Relaxed structures from a DFT study of Ge on Si's site at the 90° Shockley partial in Si (Fd-3m)

They can include metastable forms and reference structures, such as a clean host or a free molecule. Learned potentials proposed many of the starting structures, and made any amorphous part.

The defect in the dipole's cell (GeSi575, charge +2), relaxed in r2SCAN:
576
Lattice="18.8602 -18.9094 0.0129 21.0645 18.9094 -0.0214 0 0 15.3992" pbc="T T T"
Si 19.638 -16.149 0.019
Si 21.831 -15.351 0.02
Si 15.067 -12.995 0.015
Si 21.734 -12.991 0.014
Si 17.289 -12.203 0.017
Si 23.922 -12.164 0.013
Si 10.549 -9.865 0.018
Si 17.258 -9.836 0.013
Si 23.897 -9.82 0.009
Si 19.484 -9.054 0.011
Si 19.517 -6.69 0.012
Si 26.127 -6.698 0.001
Si 8.263 -5.885 0.011
Si 15.068 -5.898 0.006
Si 21.744 -5.903 0.008
Si 28.34 -5.932 0.021
Si 28.383 -3.586 0.03
Si 8.187 -3.512 0
Si 15.167 -3.532 0.006
Si 21.853 -3.541 0.01
Si 3.684 -2.76 0.021
Si 17.439 -2.759 0.005
Si 24.087 -2.753 0.001
Si 17.739 -0.408 0.015
Si 1.083 0.395 0.03
Si 19.976 0.395 -0.005
Si 20.259 2.747 0.008
Si 34.018 2.706 0.017
Si 7.34 2.787 0.003
Si 13.745 2.891 0.018
Si 22.506 3.542 0.008
Si 36.228 3.549 0.006
Si 15.954 3.602 0.007
Si 29.364 5.829 0.022
Si 16.018 5.938 0.011
Si 22.622 5.903 0.005
Si 31.609 6.644 0
Si 18.229 6.707 0.003
Si 24.866 6.676 0.007
Si 24.897 9.045 0.005
Si 11.643 9.06 -0.009
Si 18.251 9.056 0.006
Si 13.851 9.824 0.025
Si 20.46 9.846 0
Si 27.13 9.83 0.018
Si 20.425 12.205 -0.003
Si 27.106 12.206 0.004
Si 16.023 12.94 -0.011
Si 22.636 12.992 -0.003
Si 22.536 15.353 -0.006
Si 18.106 16.133 -0.01
Si 3.347 -0.4 0.082
Si 7.63 0.424 0.074
Si 29.334 3.432 0.054
Si 13.827 12.158 0.057
Si 30.597 -2.856 0.159
Si 13.35 0.609 0.264
Si 31.138 -0.614 0.667
Si 11.135 0.612 1.256
Si 33.342 -0.607 1.665
Si 11.72 -3.428 1.807
Si 10.578 2.863 1.761
Si 16.322 -16.145 1.944
Si 18.526 -15.346 1.945
Si 18.418 -12.987 1.939
Si 25.022 -12.961 1.924
Si 13.894 -12.255 1.938
Si 20.628 -12.2 1.937
Si 13.891 -9.863 1.93
Si 20.594 -9.84 1.934
Si 27.186 -9.821 1.908
Si 16.129 -9.064 1.939
Si 29.406 -9.096 1.926
Si 9.432 -9.042 1.944
Si 22.803 -9.043 1.934
Si 29.4 -6.776 1.933
Si 16.165 -6.686 1.942
Si 22.833 -6.69 1.933
Si 9.437 -6.639 1.932
Si 18.41 -5.909 1.937
Si 25.049 -5.909 1.925
Si 11.687 -5.826 1.87
Si 25.14 -3.556 1.928
Si 18.517 -3.543 1.942
Si 33.748 -2.897 1.929
Si 20.767 -2.753 1.93
Si 14.056 -2.704 1.909
Si 21.047 -0.399 1.914
Si 27.613 -0.428 1.882
Si 23.318 0.389 1.862
Si 37.71 0.403 1.915
Si 23.623 2.74 1.918
Si 4.075 2.758 1.935
Si 16.966 2.753 1.938
Si 32.732 3.387 1.931
Si 19.191 3.542 1.934
Si 25.916 3.49 1.914
Si 6.23 3.605 1.906
Si 12.713 3.726 1.922
Si 32.719 5.801 1.921
Si 19.301 5.9 1.93
Si 25.991 5.867 1.922
Si 12.735 6.034 1.932
Si 14.951 6.736 1.935
Si 21.525 6.694 1.929
Si 8.343 6.765 1.864
Si 28.269 9.028 1.939
Si 14.955 9.065 1.946
Si 21.56 9.057 1.928
Si 17.156 9.845 1.93
Si 23.785 9.843 1.927
Si 17.119 12.191 1.928
Si 23.759 12.21 1.925
Si 19.314 12.987 1.923
Si 25.983 13.006 1.929
Si 19.209 15.341 1.916
Si 21.4 16.141 1.917
Si 21.081 18.502 1.926
Si 31.595 -6.013 2.02
Si 4.835 -3.536 1.95
Si 27.357 -2.785 1.957
Si 7.061 -2.71 1.957
Si 14.529 -0.376 2.011
Si 4.48 0.41 2.001
Si 16.746 0.397 1.963
Si 30.384 2.646 2.036
Si 28.252 6.629 1.96
Si 31.573 -3.688 2.091
Si 6.791 -0.344 2.108
Si 29.809 0.339 2.324
Si 11.234 -0.346 3.463
Si 34.253 0.338 3.68
Si 9.471 3.68 3.697
Si 26.089 -9.071 3.839
Si 12.774 -9.033 3.847
Si 12.791 -6.634 3.826
Si 24.074 -2.758 3.848
Si 10.66 -2.652 3.755
Si 24.296 -0.403 3.823
Si 36.565 -0.415 3.786
Si 1.103 0.403 3.848
Si 26.513 0.37 3.774
Si 33.984 2.705 3.829
Si 13.684 2.779 3.829
Si 22.525 3.537 3.844
Si 36.209 3.532 3.836
Si 22.633 5.904 3.848
Si 9.449 6.005 3.766
Si 24.879 6.681 3.844
Si 24.914 9.059 3.847
Si 20.416 12.195 3.849
Si 27.15 12.25 3.848
Si 22.626 12.982 3.847
Si 22.519 15.342 3.842
Si 18.108 16.146 3.838
Si 19.646 -16.146 3.87
Si 21.836 -15.346 3.871
Si 15.061 -13.01 3.858
Si 21.73 -12.992 3.863
Si 17.284 -12.214 3.861
Si 23.926 -12.197 3.858
Si 10.547 -9.872 3.864
Si 23.888 -9.851 3.856
Si 17.259 -9.848 3.859
Si 19.484 -9.062 3.858
Si 19.519 -6.699 3.857
Si 26.092 -6.742 3.851
Si 28.308 -6.04 3.853
Si 15.052 -5.872 3.864
Si 21.743 -5.906 3.855
Si 8.325 -5.806 3.865
Si 28.329 -3.732 3.864
Si 34.814 -3.611 3.88
Si 15.126 -3.495 3.871
Si 21.849 -3.548 3.852
Si 8.312 -3.392 3.856
Si 3.659 -2.768 3.865
Si 17.419 -2.745 3.867
Si 3.335 -0.408 3.872
Si 17.724 -0.395 3.923
Si 13.43 0.422 3.903
Si 19.994 0.393 3.872
Si 20.274 2.747 3.855
Si 26.986 2.698 3.876
Si 7.295 2.889 3.858
Si 15.9 3.55 3.857
Si 29.356 5.821 3.916
Si 15.994 5.904 3.86
Si 31.607 6.633 3.855
Si 18.21 6.685 3.853
Si 11.644 6.77 3.853
Si 18.24 9.038 3.852
Si 11.638 9.09 3.859
Si 13.858 9.813 3.878
Si 20.449 9.835 3.852
Si 27.153 9.857 3.856
Si 13.842 12.137 3.91
Si 16.022 12.955 3.863
Si 30.465 -2.87 4.025
Si 29.323 3.423 3.98
Si 7.703 0.6 4.124
Si 29.907 -0.619 4.53
Si 9.907 0.602 5.124
Si 27.692 -0.615 5.522
Si 10.446 2.847 5.629
Si 11.71 -3.438 5.74
Si 33.413 -0.43 5.713
Si 37.697 0.395 5.705
Si 8.357 6.746 5.716
Si 21.101 18.509 5.744
Si 16.297 -16.154 5.786
Si 18.509 -15.358 5.792
Si 18.408 -12.996 5.79
Si 25.021 -12.946 5.797
Si 13.937 -12.208 5.783
Si 20.619 -12.21 5.789
Si 20.583 -9.851 5.786
Si 13.912 -9.831 5.771
Si 27.193 -9.83 5.761
Si 22.792 -9.062 5.78
Si 29.401 -9.066 5.794
Si 9.43 -9.049 5.79
Si 16.147 -9.05 5.782
Si 16.178 -6.681 5.779
Si 22.815 -6.713 5.782
Si 29.397 -6.744 5.802
Si 9.435 -6.648 5.786
Si 31.604 -6.003 5.842
Si 18.421 -5.908 5.781
Si 25.025 -5.944 5.775
Si 11.681 -5.834 5.764
Si 4.82 -3.552 5.781
Si 25.088 -3.607 5.778
Si 18.531 -3.547 5.78
Si 27.297 -2.897 5.768
Si 20.78 -2.753 5.779
Si 33.703 -2.793 5.783
Si 7.031 -2.711 5.772
Si 14.017 -2.699 5.819
Si 21.065 -0.401 5.79
Si 4.319 0.405 5.824
Si 16.587 0.403 5.846
Si 23.303 0.402 5.771
Si 16.954 2.747 5.785
Si 4.078 2.771 5.784
Si 23.602 2.753 5.78
Si 19.188 3.535 5.775
Si 25.875 3.526 5.78
Si 32.858 3.508 5.786
Si 6.239 3.627 5.802
Si 12.659 3.58 5.755
Si 12.703 5.926 5.764
Si 19.299 5.897 5.778
Si 25.976 5.893 5.78
Si 32.781 5.881 5.775
Si 14.917 6.692 5.785
Si 21.526 6.685 5.773
Si 28.23 6.663 5.811
Si 14.938 9.033 5.8
Si 21.559 9.049 5.774
Si 28.26 9.049 5.788
Si 17.147 9.814 5.777
Si 23.785 9.831 5.773
Si 17.122 12.158 5.774
Si 23.755 12.199 5.77
Si 19.31 12.986 5.772
Si 25.976 12.992 5.77
Si 19.213 15.346 5.766
Si 21.406 16.144 5.767
Si 31.578 -3.68 5.896
Si 6.527 -0.377 5.885
Si 14.265 -0.337 5.948
Si 30.633 2.678 5.885
Si 31.229 0.371 6.175
Si 9.814 -0.377 7.311
Si 26.776 0.331 7.537
Si 10.41 -2.684 7.597
Si 24.454 -0.409 7.639
Si 34.516 0.371 7.601
Si 9.466 3.672 7.588
Si 9.441 5.995 7.643
Si 19.638 -16.15 7.719
Si 21.831 -15.351 7.72
Si 15.067 -12.995 7.714
Si 21.734 -12.991 7.714
Si 17.289 -12.203 7.716
Si 23.922 -12.164 7.712
Si 10.549 -9.865 7.717
Si 17.258 -9.836 7.712
Si 23.897 -9.82 7.709
Si 12.784 -9.054 7.698
Si 19.484 -9.054 7.711
Si 26.106 -9.039 7.685
Si 12.813 -6.669 7.675
Si 19.517 -6.69 7.712
Si 26.127 -6.698 7.7
Si 8.263 -5.885 7.71
Si 15.068 -5.899 7.705
Si 21.744 -5.903 7.707
Si 28.34 -5.932 7.721
Si 28.383 -3.587 7.73
Si 34.805 -3.632 7.684
Si 8.187 -3.512 7.699
Si 15.167 -3.532 7.705
Si 21.852 -3.541 7.709
Si 3.684 -2.76 7.721
Si 17.439 -2.759 7.705
Si 24.087 -2.753 7.7
Si 17.738 -0.408 7.713
Si 36.724 -0.41 7.662
Si 1.083 0.395 7.73
Si 19.976 0.395 7.694
Si 20.259 2.747 7.705
Si 27.026 2.693 7.666
Si 34.017 2.706 7.712
Si 7.34 2.787 7.703
Si 13.745 2.891 7.717
Si 29.334 3.432 7.74
Si 22.507 3.542 7.702
Si 36.227 3.549 7.703
Si 15.954 3.601 7.707
Si 29.363 5.829 7.722
Si 16.018 5.938 7.71
Si 22.621 5.903 7.704
Si 31.609 6.644 7.699
Si 11.647 6.738 7.684
Si 18.229 6.707 7.703
Si 24.865 6.676 7.706
Si 24.897 9.045 7.704
Si 11.643 9.06 7.691
Si 18.251 9.056 7.706
Si 13.851 9.824 7.725
Si 20.46 9.846 7.699
Si 27.13 9.831 7.712
Si 20.425 12.205 7.697
Si 27.106 12.206 7.701
Si 16.023 12.941 7.689
Si 22.636 12.992 7.696
Si 22.536 15.353 7.694
Si 18.105 16.134 7.689
Si 3.347 -0.4 7.781
Si 7.63 0.424 7.774
Si 13.827 12.158 7.758
Si 30.598 -2.857 7.855
Si 13.35 0.609 7.964
Si 31.138 -0.614 8.359
Si 11.135 0.612 8.956
Si 33.341 -0.606 9.362
Si 11.72 -3.427 9.507
Si 10.578 2.863 9.461
Si 16.32 -16.145 9.642
Si 18.525 -15.347 9.644
Si 18.418 -12.987 9.638
Si 25.022 -12.961 9.623
Si 13.894 -12.255 9.638
Si 20.627 -12.2 9.637
Si 13.891 -9.862 9.63
Si 20.594 -9.84 9.633
Si 27.186 -9.82 9.608
Si 16.129 -9.064 9.639
Si 29.406 -9.096 9.626
Si 9.433 -9.041 9.643
Si 22.803 -9.043 9.634
Si 29.4 -6.776 9.632
Si 16.164 -6.686 9.641
Si 22.833 -6.69 9.632
Si 9.437 -6.637 9.631
Si 18.41 -5.909 9.637
Si 25.049 -5.91 9.625
Si 11.688 -5.825 9.57
Si 25.14 -3.556 9.628
Si 4.835 -3.537 9.65
Si 18.517 -3.543 9.641
Si 33.748 -2.895 9.628
Si 20.767 -2.753 9.63
Si 14.056 -2.703 9.609
Si 21.046 -0.399 9.613
Si 27.613 -0.428 9.582
Si 23.317 0.389 9.561
Si 37.709 0.403 9.615
Si 23.618 2.741 9.615
Si 4.075 2.758 9.635
Si 16.968 2.753 9.637
Si 32.735 3.385 9.626
Si 19.193 3.542 9.633
Si 25.908 3.491 9.609
Si 6.23 3.605 9.606
Si 12.713 3.726 9.621
Si 32.719 5.801 9.62
Si 19.301 5.9 9.63
Si 25.991 5.869 9.622
Si 12.735 6.034 9.632
Si 14.952 6.736 9.635
Si 21.524 6.694 9.628
Si 8.343 6.765 9.563
Si 28.267 9.036 9.635
Si 14.955 9.065 9.646
Si 21.56 9.057 9.628
Si 17.156 9.845 9.629
Si 23.785 9.843 9.626
Si 17.118 12.191 9.628
Si 23.76 12.21 9.624
Si 19.314 12.987 9.623
Si 25.983 13.006 9.627
Si 19.209 15.341 9.615
Si 21.4 16.141 9.616
Si 21.08 18.502 9.625
Si 31.595 -6.011 9.72
Si 27.357 -2.786 9.656
Si 7.061 -2.71 9.657
Si 14.53 -0.375 9.711
Si 4.48 0.41 9.701
Si 16.747 0.397 9.662
Si 30.397 2.633 9.705
Si 28.25 6.639 9.656
Si 31.572 -3.686 9.79
Si 6.791 -0.344 9.808
Si 29.811 0.335 10.018
Si 11.234 -0.345 11.163
Si 34.251 0.338 11.379
Si 9.471 3.68 11.396
Si 26.089 -9.07 11.539
Si 12.777 -9.03 11.547
Si 12.793 -6.631 11.525
Si 24.071 -2.763 11.547
Si 10.66 -2.652 11.455
Si 24.29 -0.408 11.522
Si 36.564 -0.415 11.485
Si 1.103 0.403 11.548
Si 26.505 0.362 11.473
Si 33.983 2.704 11.528
Si 13.685 2.779 11.528
Si 22.524 3.538 11.544
Si 36.208 3.532 11.536
Si 22.633 5.904 11.548
Si 9.449 6.005 11.466
Si 24.878 6.683 11.543
Si 24.914 9.06 11.546
Si 20.416 12.195 11.549
Si 27.15 12.252 11.548
Si 22.626 12.982 11.547
Si 22.519 15.342 11.541
Si 18.108 16.146 11.538
Si 19.644 -16.146 11.569
Si 21.835 -15.346 11.57
Si 15.06 -13.01 11.558
Si 21.73 -12.992 11.562
Si 17.284 -12.215 11.561
Si 23.926 -12.196 11.558
Si 10.55 -9.866 11.563
Si 23.888 -9.851 11.556
Si 17.258 -9.848 11.559
Si 19.483 -9.062 11.557
Si 19.518 -6.7 11.557
Si 26.092 -6.741 11.55
Si 28.309 -6.039 11.553
Si 15.053 -5.871 11.564
Si 21.742 -5.907 11.555
Si 8.325 -5.806 11.565
Si 28.33 -3.731 11.564
Si 34.814 -3.611 11.579
Si 15.127 -3.494 11.57
Si 21.846 -3.55 11.552
Si 8.313 -3.391 11.555
Si 3.659 -2.769 11.565
Si 17.419 -2.745 11.567
Si 3.334 -0.408 11.571
Si 17.724 -0.394 11.623
Si 13.43 0.422 11.602
Si 19.995 0.394 11.572
Si 20.275 2.748 11.555
Si 26.948 2.688 11.575
Si 7.295 2.889 11.558
Si 15.902 3.55 11.557
Si 15.995 5.904 11.56
Si 29.357 5.861 11.614
Si 31.613 6.642 11.554
Si 18.21 6.685 11.552
Si 11.644 6.77 11.553
Si 18.24 9.038 11.551
Si 11.638 9.091 11.559
Si 13.858 9.815 11.578
Si 20.45 9.835 11.552
Si 27.153 9.86 11.556
Si 13.841 12.138 11.609
Si 16.022 12.955 11.562
Si 30.465 -2.867 11.725
Ge 29.319 3.425 11.686
Si 7.703 0.6 11.823
Si 29.907 -0.615 12.23
Si 9.907 0.602 12.824
Si 27.692 -0.613 13.22
Si 10.446 2.847 13.329
Si 11.71 -3.437 13.439
Si 33.415 -0.433 13.414
Si 37.697 0.395 13.405
Si 8.357 6.746 13.415
Si 21.1 18.51 13.444
Si 16.296 -16.154 13.486
Si 18.508 -15.358 13.492
Si 18.407 -12.997 13.489
Si 25.021 -12.946 13.497
Si 13.938 -12.207 13.483
Si 20.619 -12.21 13.488
Si 20.583 -9.851 13.486
Si 13.913 -9.83 13.47
Si 27.193 -9.83 13.461
Si 22.792 -9.062 13.479
Si 29.401 -9.066 13.494
Si 9.431 -9.047 13.49
Si 16.147 -9.049 13.481
Si 16.178 -6.681 13.479
Si 22.815 -6.713 13.482
Si 29.397 -6.743 13.501
Si 9.436 -6.647 13.486
Si 31.603 -6 13.542
Si 18.422 -5.908 13.48
Si 25.026 -5.944 13.475
Si 11.682 -5.833 13.464
Si 4.82 -3.552 13.482
Si 25.088 -3.607 13.478
Si 18.531 -3.546 13.48
Si 27.297 -2.896 13.467
Si 20.779 -2.753 13.479
Si 33.705 -2.795 13.484
Si 7.031 -2.711 13.472
Si 14.017 -2.698 13.518
Si 21.065 -0.401 13.491
Si 4.319 0.405 13.523
Si 16.588 0.403 13.546
Si 23.302 0.402 13.471
Si 16.955 2.747 13.485
Si 4.078 2.77 13.484
Si 23.596 2.754 13.484
Si 19.189 3.535 13.476
Si 25.867 3.527 13.484
Si 32.866 3.509 13.49
Si 6.239 3.627 13.501
Si 12.659 3.58 13.455
Si 12.704 5.926 13.464
Si 19.299 5.897 13.477
Si 25.976 5.894 13.479
Si 32.782 5.883 13.476
Si 14.917 6.692 13.484
Si 21.526 6.685 13.473
Si 28.229 6.672 13.514
Si 14.938 9.033 13.5
Si 21.56 9.049 13.474
Si 28.259 9.056 13.491
Si 17.147 9.814 13.477
Si 23.785 9.832 13.473
Si 17.122 12.158 13.473
Si 23.755 12.199 13.469
Si 19.31 12.986 13.472
Si 25.977 12.992 13.471
Si 19.213 15.346 13.466
Si 21.406 16.145 13.467
Si 31.577 -3.677 13.597
Si 6.527 -0.377 13.584
Si 14.266 -0.337 13.648
Si 30.653 2.669 13.619
Si 31.233 0.363 13.882
Si 9.813 -0.377 15.01
Si 26.776 0.332 15.237
Si 10.41 -2.684 15.297
Si 24.454 -0.409 15.339
Si 34.517 0.371 15.303
Si 9.466 3.672 15.288
Si 9.441 5.995 15.343
Si 12.784 -9.054 15.398
Si 26.106 -9.039 15.385
Si 12.813 -6.669 15.375
Si 34.806 -3.633 15.385
Si 36.725 -0.41 15.363
Si 27.027 2.693 15.365
Si 11.647 6.738 15.383
